Relaxed crystal structures

GaCrO3 (R3c), relaxed in r2SCAN:
{"group": "R3c", "cell": {"a": 4.995, "c": 13.471}, "sites": [["Ga", "6a", 0, 0, 0.355], ["Cr", "6a", 0, 0, 0.1496], ["O", "18b", 0.3034, 0.0004, 0.2471]]}

Co3Ga3O8 (R-3m), relaxed in r2SCAN:
{"group": "R-3m", "cell": {"a": 5.86, "c": 14.242}, "sites": [["Co", "3a", 0, 0, 0], ["Ga", "9d", 0.5, 0, 0.5], ["Co", "6c", 0, 0, 0.3753], ["O", "6c", 0, 0, 0.2383], ["O", "18h", 0.1494, 0.8506, 0.0851]]}

Co3Ga3O8 (P4332), relaxed in r2SCAN:
{"group": "P4_332", "cell": {"a": 8.265}, "sites": [["Co", "4b", 0.625, 0.625, 0.625], ["Ga", "12d", 0.125, 0.3724, 0.8776], ["Co", "8c", 0.0011, 0.0011, 0.0011], ["O", "8c", 0.3865, 0.3865, 0.3865], ["O", "24e", 0.1164, 0.1078, 0.3859]]}
